Relaxed crystal structures

Sc3ZnN (Imma), relaxed in r2SCAN:
{"group": "Imma", "cell": {"a": 6.211, "b": 8.727, "c": 6.176}, "sites": [["Sc", "4e", 0, 0.25, 0.0557], ["Sc", "8g", 0.25, 0.5281, 0.25], ["Zn", "4e", 0, 0.25, 0.5041], ["N", "4a", 0, 0, 0]]}

Y3MgN (Imma), relaxed in r2SCAN:
{"group": "Imma", "cell": {"a": 6.904, "b": 9.749, "c": 6.89}, "sites": [["Y", "4e", 0, 0.25, 0.0244], ["Y", "8g", 0.25, 0.5121, 0.25], ["Mg", "4e", 0, 0.25, 0.5003], ["N", "4a", 0, 0, 0]]}
